Relaxed surfaces of SiO2 (I4/mmm)

Miller indices refer to the conventional cell with roughly a = 14.0 Å, c = 10.1 Å. A slab's termination, or an adsorbate's site, needn't be the most stable one. Unless it was free, the lattice is the bulk crystal's, which may come from another functional.

A (100) slab with O10 beyond the crystal's formula (O138Si64, net moment 12 μB), relaxed in r2SCAN:
202
Lattice="13.9831 0 0 0 19.878 0 0 0 31.1733" pbc="T T F"
O 9.851 0 8.308
O 3.385 1.801 8.528
O 3.346 8.124 8.532
O 10.66 8.084 8.522
O 3.346 11.754 8.532
O 10.66 11.794 8.522
O 3.385 18.077 8.528
O 10.592 1.166 8.738
O 10.592 18.712 8.738
Si 3.709 1.549 10.119
Si 3.687 8.387 10.118
Si 10.325 8.382 10.103
O 9.893 9.939 10.13
Si 3.687 11.491 10.118
Si 10.325 11.496 10.103
Si 3.709 18.329 10.119
O 4.171 0 10.184
O 4.14 9.939 10.168
Si 10.233 1.426 10.345
Si 10.233 18.452 10.345
O 4.901 2.506 10.62
O 9.094 2.537 10.562
O 4.893 7.446 10.614
O 9.107 7.463 10.612
O 4.893 12.432 10.614
O 9.107 12.415 10.612
O 9.094 17.341 10.562
O 4.901 17.372 10.62
O 9.749 0 10.949
O 2.409 1.806 11.04
O 11.61 8.121 11.045
O 11.61 11.757 11.045
O 2.409 18.072 11.04
O 11.603 1.898 11.058
O 2.401 8.124 11.056
O 2.401 11.754 11.056
O 11.603 17.98 11.058
O 5.279 4.979 11.397
O 8.714 4.989 11.371
O 5.279 14.899 11.397
O 8.714 14.889 11.371
Si 5.456 3.431 11.817
Si 8.55 3.441 11.786
Si 5.452 6.528 11.815
Si 8.548 6.534 11.804
Si 5.452 13.35 11.815
Si 8.548 13.344 11.804
Si 5.456 16.447 11.817
Si 8.55 16.437 11.786
O 0.021 1.909 12.101
O 7.007 3.095 12.075
O 7 6.877 12.073
O 0.012 8.065 12.115
O 0.012 11.813 12.115
O 7 13.001 12.073
O 7.007 16.783 12.075
O 0.021 17.969 12.101
Si 1.561 1.546 12.387
Si 12.462 1.56 12.389
Si 1.558 8.397 12.404
Si 12.448 8.397 12.395
Si 1.558 11.481 12.404
Si 12.448 11.481 12.395
Si 1.561 18.332 12.387
Si 12.462 18.318 12.389
O 1.701 0 12.837
O 12.311 0 12.785
O 12.276 9.939 12.846
O 1.726 9.939 12.857
O 9.394 3.114 13.124
O 9.394 16.764 13.124
O 4.646 3.123 13.179
O 4.637 6.833 13.175
O 9.371 6.82 13.162
O 4.637 13.045 13.175
O 9.371 13.058 13.162
O 4.646 16.755 13.179
O 2.112 2.48 13.576
O 11.914 2.463 13.608
O 2.1 7.457 13.594
O 11.904 7.453 13.582
O 2.1 12.421 13.594
O 11.904 12.425 13.582
O 2.112 17.398 13.576
O 11.914 17.415 13.608
O 11.138 4.965 13.849
O 11.138 14.913 13.849
O 2.877 4.973 13.854
O 2.877 14.905 13.854
Si 3.321 3.431 14.048
Si 10.691 3.422 14.036
Si 10.688 6.505 14.041
Si 10.688 13.373 14.041
Si 3.321 16.446 14.048
Si 10.691 16.456 14.036
Si 3.321 6.514 14.055
Si 3.321 13.364 14.055
O 3.658 3.142 15.593
O 10.307 3.142 15.574
O 3.676 6.797 15.599
O 10.325 6.797 15.58
O 3.676 13.081 15.599
O 10.325 13.081 15.58
O 3.658 16.736 15.593
O 10.307 16.736 15.574
Si 3.295 3.434 17.133
Si 10.662 3.425 17.118
Si 3.292 6.517 17.137
Si 10.662 6.508 17.125
Si 3.292 13.361 17.137
Si 10.662 13.37 17.125
Si 3.295 16.444 17.133
Si 10.662 16.453 17.118
O 2.845 4.974 17.324
O 11.106 4.966 17.319
O 2.845 14.904 17.324
O 11.106 14.912 17.319
O 2.079 2.486 17.592
O 11.883 2.482 17.579
O 2.07 7.476 17.565
O 11.871 7.459 17.597
O 2.07 12.402 17.565
O 11.871 12.419 17.597
O 2.079 17.392 17.592
O 11.883 17.396 17.579
O 4.612 3.119 18.011
O 9.346 3.106 17.998
O 4.589 6.825 18.049
O 9.337 6.816 17.994
O 4.589 13.053 18.049
O 9.337 13.062 17.994
O 4.612 16.759 18.011
O 9.346 16.772 17.998
O 1.707 0 18.327
O 12.257 0 18.317
O 12.282 9.939 18.336
O 1.672 9.939 18.388
Si 1.535 1.542 18.778
Si 12.425 1.542 18.769
Si 1.521 8.379 18.784
Si 12.422 8.393 18.786
Si 1.521 11.499 18.784
Si 12.422 11.485 18.786
Si 1.535 18.336 18.778
Si 12.425 18.336 18.769
O 13.971 1.874 19.059
O 6.983 3.062 19.1
O 6.976 6.844 19.098
O 13.962 8.03 19.072
O 13.962 11.848 19.072
O 6.976 13.034 19.098
O 6.983 16.816 19.1
O 13.971 18.004 19.059
Si 5.435 3.405 19.37
Si 8.531 3.411 19.358
Si 5.433 6.498 19.387
Si 8.527 6.508 19.356
Si 5.433 13.38 19.387
Si 8.527 13.37 19.356
Si 5.435 16.473 19.37
Si 8.531 16.467 19.358
O 5.269 4.95 19.802
O 8.704 4.96 19.776
O 5.269 14.928 19.802
O 8.704 14.918 19.776
O 2.373 1.818 20.129
O 11.582 1.815 20.118
O 2.38 8.041 20.115
O 11.574 8.133 20.133
O 11.574 11.745 20.133
O 2.38 11.837 20.115
O 2.373 18.06 20.129
O 11.582 18.063 20.118
O 4.234 9.939 20.224
O 4.876 2.476 20.561
O 9.09 2.493 20.559
O 4.889 7.402 20.612
O 9.082 7.433 20.553
O 9.082 12.445 20.553
O 4.889 12.476 20.612
O 4.876 17.402 20.561
O 9.09 17.384 20.559
Si 3.75 8.513 20.828
Si 3.75 11.365 20.828
O 4.09 0 21.043
O 9.844 0 21.005
O 9.812 9.939 20.989
Si 3.658 1.557 21.07
Si 10.296 1.552 21.055
Si 10.274 8.39 21.055
Si 10.274 11.488 21.055
Si 3.658 18.321 21.07
Si 10.296 18.326 21.055
O 3.391 8.773 22.435
O 3.391 11.105 22.435
O 10.637 1.815 22.641
O 10.598 8.138 22.646
O 10.598 11.74 22.646
O 10.637 18.063 22.641
O 3.323 1.855 22.651
O 3.323 18.023 22.651
O 4.132 9.939 22.866

A (100) slab with Si4 beyond the crystal's formula (O56Si32), relaxed in r2SCAN:
88
Lattice="9.939 0 0 0 13.9831 0 0 0 24.6087" pbc="T T F"
Si 1.698 3.613 6.607
Si 8.241 3.613 6.607
Si 1.698 10.37 6.607
Si 8.241 10.37 6.607
O 2.484 4.855 7.349
O 7.455 4.855 7.349
O 2.484 9.128 7.349
O 7.455 9.128 7.349
O 1.715 2.414 7.732
O 8.224 2.414 7.732
O 1.715 11.569 7.732
O 8.224 11.569 7.732
O 4.969 5.265 8.1
O 4.969 8.718 8.1
Si 3.42 5.438 8.535
Si 6.519 5.438 8.535
Si 3.42 8.545 8.535
Si 6.519 8.545 8.535
O 1.896 0 8.764
O 8.043 0 8.764
O 3.076 6.992 8.777
O 6.863 6.992 8.777
Si 1.531 1.539 9.081
Si 8.408 1.539 9.081
Si 1.531 12.444 9.081
Si 8.408 12.444 9.081
O 0 1.653 9.585
O 0 12.33 9.585
O 3.139 4.641 9.911
O 6.8 4.641 9.911
O 3.139 9.342 9.911
O 6.8 9.342 9.911
O 2.496 2.09 10.245
O 7.443 2.09 10.245
O 2.496 11.893 10.245
O 7.443 11.893 10.245
O 4.969 2.854 10.591
O 4.969 11.129 10.591
Si 3.425 3.298 10.761
Si 6.514 3.298 10.761
Si 3.425 10.685 10.761
Si 6.514 10.685 10.761
O 3.098 3.61 12.304
O 6.841 3.61 12.304
O 3.098 10.374 12.304
O 6.841 10.374 12.304
Si 3.425 3.298 13.848
Si 6.514 3.298 13.848
Si 3.425 10.685 13.848
Si 6.514 10.685 13.848
O 4.969 2.854 14.018
O 4.969 11.129 14.018
O 2.496 2.09 14.364
O 7.443 2.09 14.364
O 2.496 11.893 14.364
O 7.443 11.893 14.364
O 3.139 4.641 14.697
O 6.8 4.641 14.697
O 3.139 9.342 14.697
O 6.8 9.342 14.697
O 0 1.653 15.024
O 0 12.33 15.024
Si 1.531 1.539 15.528
Si 8.408 1.539 15.528
Si 1.531 12.444 15.528
Si 8.408 12.444 15.528
O 1.896 0 15.844
O 8.043 0 15.844
O 3.076 6.992 15.831
O 6.863 6.992 15.831
Si 3.42 5.438 16.074
Si 6.519 5.438 16.074
Si 3.42 8.545 16.074
Si 6.519 8.545 16.074
O 4.969 5.265 16.509
O 4.969 8.718 16.509
O 1.715 2.414 16.876
O 8.224 2.414 16.876
O 1.715 11.569 16.876
O 8.224 11.569 16.876
O 2.484 4.855 17.259
O 7.455 4.855 17.259
O 2.484 9.128 17.259
O 7.455 9.128 17.259
Si 1.698 3.613 18.002
Si 8.241 3.613 18.002
Si 1.698 10.37 18.002
Si 8.241 10.37 18.002

A (100) slab with Si4 beyond the crystal's formula (O72Si40), relaxed in r2SCAN:
112
Lattice="9.939 0 0 0 13.9831 0 0 0 31.1733" pbc="T T F"
O 0 3.12 6.98
Si 1.651 3.146 7.001
Si 8.288 3.146 7.001
Si 1.651 10.837 7.001
Si 8.288 10.837 7.001
O 0 10.864 6.98
O 1.996 3.439 8.582
O 7.943 3.439 8.582
O 1.996 10.544 8.582
O 7.943 10.544 8.582
Si 1.555 3.734 10.108
Si 8.384 3.734 10.108
Si 1.555 10.249 10.108
Si 8.384 10.249 10.108
O 0 4.16 10.196
O 0 9.823 10.196
O 2.453 4.946 10.674
O 7.486 4.946 10.674
O 2.453 9.037 10.674
O 7.486 9.037 10.674
O 1.814 2.395 10.976
O 8.125 2.395 10.976
O 1.814 11.588 10.976
O 8.125 11.588 10.976
O 4.969 5.233 11.382
O 4.969 8.75 11.382
Si 3.434 5.44 11.85
Si 6.505 5.44 11.85
Si 3.434 8.543 11.85
Si 6.505 8.543 11.85
O 1.851 0 12.002
O 8.088 0 12.002
O 3.152 6.992 12.164
O 6.787 6.992 12.164
Si 1.538 1.546 12.321
Si 8.401 1.546 12.321
Si 1.538 12.437 12.321
Si 8.401 12.437 12.321
O 0 1.721 12.784
O 0 12.262 12.784
O 3.148 4.6 13.198
O 6.791 4.6 13.198
O 3.148 9.383 13.198
O 6.791 9.383 13.198
O 2.492 2.056 13.511
O 7.447 2.056 13.511
O 2.492 11.927 13.511
O 7.447 11.927 13.511
O 4.969 2.803 13.884
O 4.969 11.18 13.884
Si 3.427 3.254 14.043
Si 6.512 3.254 14.043
Si 3.427 10.729 14.043
Si 6.512 10.729 14.043
O 3.088 3.555 15.587
O 6.851 3.555 15.587
O 3.088 10.428 15.587
O 6.851 10.428 15.587
Si 3.427 3.254 17.13
Si 6.512 3.254 17.13
Si 3.427 10.729 17.13
Si 6.512 10.729 17.13
O 4.969 2.803 17.289
O 4.969 11.18 17.289
O 2.492 2.056 17.662
O 7.447 2.056 17.662
O 2.492 11.927 17.662
O 7.447 11.927 17.662
O 3.148 4.6 17.975
O 6.791 4.6 17.975
O 3.148 9.383 17.975
O 6.791 9.383 17.975
O 0 1.721 18.389
O 0 12.262 18.389
Si 1.538 1.546 18.853
Si 8.401 1.546 18.853
Si 1.538 12.437 18.853
Si 8.401 12.437 18.853
O 3.152 6.992 19.009
O 6.787 6.992 19.009
O 1.851 0 19.171
O 8.088 0 19.171
Si 3.434 5.44 19.324
Si 6.505 5.44 19.324
Si 3.434 8.543 19.324
Si 6.505 8.543 19.324
O 4.969 5.233 19.792
O 4.969 8.75 19.792
O 1.814 2.395 20.197
O 8.125 2.395 20.197
O 1.814 11.588 20.197
O 8.125 11.588 20.197
O 2.453 4.946 20.5
O 7.486 4.946 20.5
O 2.453 9.037 20.5
O 7.486 9.037 20.5
O 0 4.16 20.977
O 0 9.823 20.977
Si 1.555 3.734 21.065
Si 8.384 3.734 21.065
Si 1.555 10.249 21.065
Si 8.384 10.249 21.065
O 1.996 3.439 22.592
O 7.943 3.439 22.592
O 1.996 10.544 22.592
O 7.943 10.544 22.592
O 0 3.12 24.193
Si 1.651 3.146 24.173
Si 8.288 3.146 24.173
Si 1.651 10.837 24.173
Si 8.288 10.837 24.173
O 0 10.864 24.193
